Relaxed crystal structures

NbTe2 (R3m), relaxed in r2SCAN+rVV10:
{"group": "R3m", "cell": {"a": 3.708, "c": 20.864}, "sites": [["Nb", "3a", 0, 0, 0], ["Te", "3a", 0, 0, 0.2464], ["Te", "3a", 0, 0, 0.4208]]}

VSe2 (R3m), relaxed in r2SCAN+rVV10:
{"group": "R3m", "cell": {"a": 3.336, "c": 19.167}, "sites": [["V", "3a", 0, 0, 0], ["Se", "3a", 0, 0, 0.2509], ["Se", "3a", 0, 0, 0.416]]}
